Relaxed structures: P-6m2 WN(10-10) on Fm-3m VN(100)

1 cell of WN(10-10) on 1 of VN(100), with [0001] along [011]; the film is strained by +1.9% and +0.4% in the plane and −0.7% along its normal. The learned potential PET-MAD placed the film on the substrate, for up to three pairs of terminations. DFT then relaxed up to 6 Å on each side of the interface, with the rest of the substrate held and the rest of the film rigid, and the same atoms of each slab alone.

The interface (11 N, 6 V and 5 W atoms), relaxed in r2SCAN+rVV10:
22
Lattice="2.8987 0 0 0 2.8987 0 0 0 35.84" pbc="T T F"
N 0.005 0.003 6.656
V 1.45 1.45 6.905
V 0.002 2.895 8.706
N 1.453 1.447 8.817
N 0 0 10.852
V 1.449 1.449 10.852
V 0.006 2.771 12.844
N 1.454 1.366 12.922
N 0.004 2.882 14.874
V 1.455 1.492 15.106
V 2.892 2.477 16.851
N 1.443 1.103 17.194
N 2.893 2.583 18.919
W 1.445 1.153 19.445
N 2.893 1.142 21.132
W 1.44 2.599 21.9
N 2.891 2.597 23.558
W 1.444 1.149 24.366
N 2.896 1.15 25.991
W 1.454 2.598 26.828
N 0.002 2.599 28.472
W 1.446 1.148 29.163

The slab of Fm-3m VN(100) alone (6 N and 6 V atoms), relaxed in r2SCAN+rVV10:
12
Lattice="2.8987 0 0 0 2.8987 0 0 0 24" pbc="T T F"
N 0.005 0.003 6.787
V 1.45 1.45 7.035
V 0.002 2.895 8.837
N 1.453 1.447 8.948
N 0 0 10.983
V 1.449 1.449 10.983
V 0.008 2.898 12.953
N 1.455 1.446 13.059
N 0.004 2.897 15.09
V 1.453 1.447 15.189
V 0.007 2.895 17.018
N 1.456 1.443 17.278

The strained slab of P-6m2 WN(10-10) alone (5 N and 5 W atoms), relaxed in r2SCAN+rVV10:
10
Lattice="2.8987 0 0 0 2.8987 0 0 0 24" pbc="T T F"
N 2.88 2.515 6.8
W 1.431 1.067 7.483
N 2.88 1.067 9.146
W 1.429 2.516 9.899
N 2.878 2.517 11.566
W 1.432 1.069 12.373
N 2.884 1.07 13.999
W 1.441 2.518 14.836
N 2.888 2.519 16.48
W 1.434 1.068 17.171
